Relaxed crystal structures

DyCoGe (Pnma), relaxed in r2SCAN:
{"group": "Pnma", "cell": {"a": 6.965, "b": 4.243, "c": 7.167}, "sites": [["Dy", "4c", 0.0151, 0.25, 0.2013], ["Co", "4c", 0.3458, 0.25, 0.9374], ["Ge", "4c", 0.204, 0.25, 0.6014]]}

CoRh2 (Pnma), relaxed in r2SCAN:
{"group": "Pnma", "cell": {"a": 4.602, "b": 4.261, "c": 7.971}, "sites": [["Rh", "4c", 0.3315, 0.25, 0.0052], ["Co", "4c", 0.3275, 0.25, 0.3323], ["Rh", "4c", 0.3438, 0.25, 0.6693]]}

CoRh2 (Pnma), relaxed in r2SCAN:
{"group": "Pnma", "cell": {"a": 5.347, "b": 2.663, "c": 10.998}, "sites": [["Rh", "4c", 0.1266, 0.25, 0.2471], ["Co", "4c", 0.1143, 0.25, 0.5811], ["Rh", "4c", 0.1369, 0.25, 0.9215]]}

CoRh2 (Pnma), relaxed in r2SCAN:
{"group": "Pnma", "cell": {"a": 12.791, "b": 2.665, "c": 4.589}, "sites": [["Rh", "4c", 0.2528, 0.25, 0.0828], ["Co", "4c", 0.0771, 0.25, 0.4177], ["Rh", "4c", 0.4174, 0.25, 0.4168]]}

CoRh2 (P63/mmc), relaxed in r2SCAN:
{"group": "P6_3/mmc", "cell": {"a": 2.662, "c": 12.703}, "sites": [["Co", "2c", "1/3", "2/3", 0.25], ["Rh", "4f", "1/3", "2/3", 0.5902]]}

CoRh2 (R-3m), relaxed in r2SCAN:
{"group": "R-3m", "cell": {"a": 2.655, "c": 38.09}, "sites": [["Co", "6c", 0, 0, 0.3086], ["Rh", "6c", 0, 0, 0.4126], ["Rh", "6c", 0, 0, 0.1954]]}

CoRh2 (P42/mnm), relaxed in r2SCAN:
{"group": "P4_2/mnm", "cell": {"a": 9.046, "c": 4.869}, "sites": [["Co", "2a", 0, 0, 0], ["Rh", "4f", 0.4028, 0.4028, 0], ["Rh", "8i", 0.458, 0.1317, 0], ["Co", "8i", 0.7438, 0.066, 0], ["Rh", "8j", 0.1823, 0.1823, 0.2505]]}
